Relaxed surfaces of AlPd2Cd2 (I4/mmm)

Miller indices refer to the conventional cell with roughly a = 3.0 Å, c = 17.9 Å. A slab's termination, or an adsorbate's site, needn't be the most stable one. Unless it was free, the lattice is the bulk crystal's, which may come from another functional.

A (001) slab (1 Al, 2 Cd and 2 Pd atoms), relaxed in RPBE:
5
Lattice="3.0763 0 0 0 3.0763 0 0 0 21.3608" pbc="T T F"
Cd 0 0 7.177
Pd 1.538 1.538 9.17
Al 0 0 10.68
Pd 1.538 1.538 12.19
Cd 0 0 14.184

A (001) slab with O added as an adsorbate (4 Al, 8 Cd, 1 O and 8 Pd atoms), relaxed in RPBE with the first 12 atoms held:
21
Lattice="6.1527 0 0 0 6.1527 0 0 0 21.3608" pbc="T T F"
Cd 0 0 5.927
Cd 3.076 0 5.927
Cd 0 3.076 5.927
Cd 3.076 3.076 5.927
Pd 1.538 1.538 7.92
Pd 4.614 1.538 7.92
Pd 1.538 4.614 7.92
Pd 4.614 4.614 7.92
Al 0 0 9.43
Al 3.076 0 9.43
Al 0 3.076 9.43
Al 3.076 3.076 9.43
Pd 1.538 1.538 10.821
Pd 4.614 1.538 10.956
Pd 1.538 4.614 10.956
Pd 4.614 4.614 11.004
Cd 3.083 3.083 12.935
Cd 6.146 3.083 12.935
Cd 3.083 6.146 12.935
Cd 6.146 6.146 12.935
O 1.538 1.538 13.751
